Relaxed structures: Ge/In0.125Al0.0625Ga0.8125As0.4375P0.5625 on GaAs(110)

Each layer is strained to the substrate's lattice, and an alloy is one quasirandom cell.

Bulk In0.125Al0.0625Ga0.8125As0.4375P0.5625, strained in its (110) plane (1 Al, 7 As, 13 Ga, 2 In and 9 P atoms), relaxed in r2SCAN+rVV10:
32
Lattice="7.9917 0 0 0 11.302 0 0 0 7.852" pbc="T T T"
P 1.877 9.909 0.883
In 3.971 11.299 0.931
Ga 0.026 0.057 0.961
As 1.974 4.233 0.974
As 6.015 4.209 0.956
Ga 4.008 5.622 0.96
Ga 7.976 5.7 0.953
As 6.107 9.82 0.983
P 0.014 1.395 2.958
As 3.985 1.482 3.049
Al 1.931 2.838 3.006
Ga 6.062 2.794 2.96
As 4.073 7.01 2.96
P 7.917 6.983 2.97
Ga 6.058 8.448 3.02
In 1.944 8.5 2.965
Ga 7.983 0.017 4.927
As 6.025 4.236 4.927
P 1.959 4.252 4.912
Ga 3.955 5.576 4.927
Ga 0.032 5.656 4.931
P 6.02 9.906 4.92
P 1.985 9.994 5.004
Ga 4.015 11.276 4.967
P 3.995 1.5 6.769
Ga 1.974 2.812 6.806
Ga 6.016 2.758 6.848
P 0.014 7.072 6.839
Ga 6.061 8.449 6.807
Ga 1.925 8.508 6.848
P -0.001 1.421 6.856
As 3.978 7.098 6.853

A superlattice of the two layers (2 Al, 14 As, 26 Ga, 64 Ge, 4 In and 18 P atoms), relaxed in r2SCAN:
128
Lattice="7.9917 0 0 0 11.302 0 0 0 31.6914" pbc="T T T"
Ge 1.999 4.261 0.923
Ge 6.001 4.268 0.945
Ge 0.007 5.706 0.944
Ge 6.004 9.93 0.925
Ge 3.996 0.045 0.985
Ge 0.007 0.057 0.974
Ge 3.997 5.678 1.002
Ge 1.995 9.927 0.962
Ge 0.004 7.159 2.937
Ge 0.002 1.517 2.955
Ge 4.003 1.518 2.952
Ge 1.998 2.932 2.972
Ge 6.002 2.939 2.989
Ge 4 7.159 2.961
Ge 2.001 8.576 2.986
Ge 5.999 8.58 2.964
Ge 4 0.094 4.946
Ge 0.003 5.745 4.946
Ge 0.004 0.09 4.953
Ge 2.002 4.333 4.975
Ge 5.998 4.334 4.989
Ge 4 5.748 4.965
Ge 2.003 9.979 4.984
Ge 5.997 9.978 4.972
Ge 3.999 1.51 6.942
Ge 0.003 1.506 6.957
Ge 2 2.922 6.973
Ge 5.998 2.921 6.979
Ge 0.004 7.158 6.951
Ge 3.998 7.158 6.967
Ge 2 8.572 6.982
Ge 5.997 8.571 6.976
Ge 3.998 0.098 8.935
Ge 0.001 0.1 8.963
Ge 1.998 4.332 8.977
Ge 5.997 4.333 8.977
Ge 0.001 5.75 8.958
Ge 3.998 5.744 8.966
Ge 2 9.991 8.974
Ge 5.995 9.987 8.975
Ge 3.998 1.503 10.929
Ge 7.99 1.506 10.969
Ge 1.999 2.918 10.98
Ge 5.992 2.924 10.978
Ge 0.001 7.175 10.951
Ge 3.995 7.161 10.961
Ge 2.002 8.579 10.972
Ge 5.99 8.58 10.983
Ge 3.991 0.108 12.927
Ge 0.003 5.769 12.946
Ge 0.001 0.097 12.973
Ge 1.989 4.356 12.968
Ge 5.998 4.37 12.959
Ge 3.987 5.773 12.973
Ge 1.998 9.986 12.977
Ge 5.99 9.989 12.996
Ge 3.996 1.536 14.892
Ge 1.971 2.896 14.933
Ge 6.017 2.889 14.9
Ge 7.986 1.451 15.007
Ge 3.985 7.108 15.026
Ge 7.99 7.076 15.007
Ge 1.969 8.522 14.951
Ge 6.008 8.492 14.954
Ga 4.006 5.596 16.945
P 1.886 9.848 16.887
In 3.971 11.263 16.922
Ga 0.021 0 16.979
As 1.978 4.193 17.03
As 6.004 4.161 16.987
Ga 7.97 5.649 17
As 6.095 9.766 17.044
P 0.016 1.295 18.998
Al 1.931 2.731 19.029
Ga 6.055 2.678 18.963
As 4.07 6.918 18.988
P 7.917 6.893 19.027
In 1.943 8.405 18.964
As 3.977 1.379 19.088
Ga 6.054 8.342 19.053
As 6.022 4.14 20.924
P 1.956 4.158 20.925
Ga 3.95 5.481 20.946
P 6.017 9.817 20.937
Ga 0.03 5.561 20.971
P 1.98 9.898 21.009
Ga 4.009 11.18 21.005
Ga 7.982 11.225 20.959
P 3.991 1.403 22.808
Ga 1.973 2.717 22.818
Ga 6.058 8.357 22.817
P 7.988 1.33 22.878
Ga 6.01 2.665 22.853
P 0.011 6.979 22.87
As 3.977 7.003 22.87
Ga 1.924 8.413 22.855
P 1.877 9.816 24.741
As 1.974 4.14 24.833
As 6.013 4.115 24.814
Ga 4.006 5.528 24.826
Ga 7.975 5.604 24.827
As 6.105 9.729 24.839
In 3.968 11.21 24.832
Ga 0.026 11.265 24.827
P 0.017 1.306 26.815
Ga 6.064 2.698 26.816
As 4.074 6.917 26.826
P 7.915 6.883 26.84
In 1.941 8.403 26.818
Al 1.929 2.747 26.861
Ga 6.06 8.352 26.866
As 3.983 1.397 26.956
P 6.023 9.817 28.745
P 1.962 4.147 28.766
As 6.023 4.115 28.792
Ga 3.961 5.458 28.775
Ga 0.026 5.552 28.8
P 1.981 9.903 28.85
Ga 7.982 11.227 28.777
Ga 4.017 11.166 28.862
P 0.001 1.362 30.69
P 3.999 1.352 30.718
Ga 1.997 2.739 30.695
P 0.01 7.038 30.668
As 3.991 7.038 30.657
Ga 6.051 8.44 30.677
Ga 1.947 8.452 30.72
Ga 5.997 2.695 30.77
